Relaxed crystal structures

Zr4GaC2 (Cmcm), relaxed in PBEsol:
{"group": "Cmcm", "cell": {"a": 3.39, "b": 11.263, "c": 11.76}, "sites": [["Zr", "4a", 0, 0, 0], ["Zr", "4c", 0, 0.4239, 0.25], ["Zr", "8f", 0, 0.2626, 0.6067], ["Ga", "4c", 0, 0.1097, 0.25], ["C", "8f", 0, 0.3639, 0.0604]]}
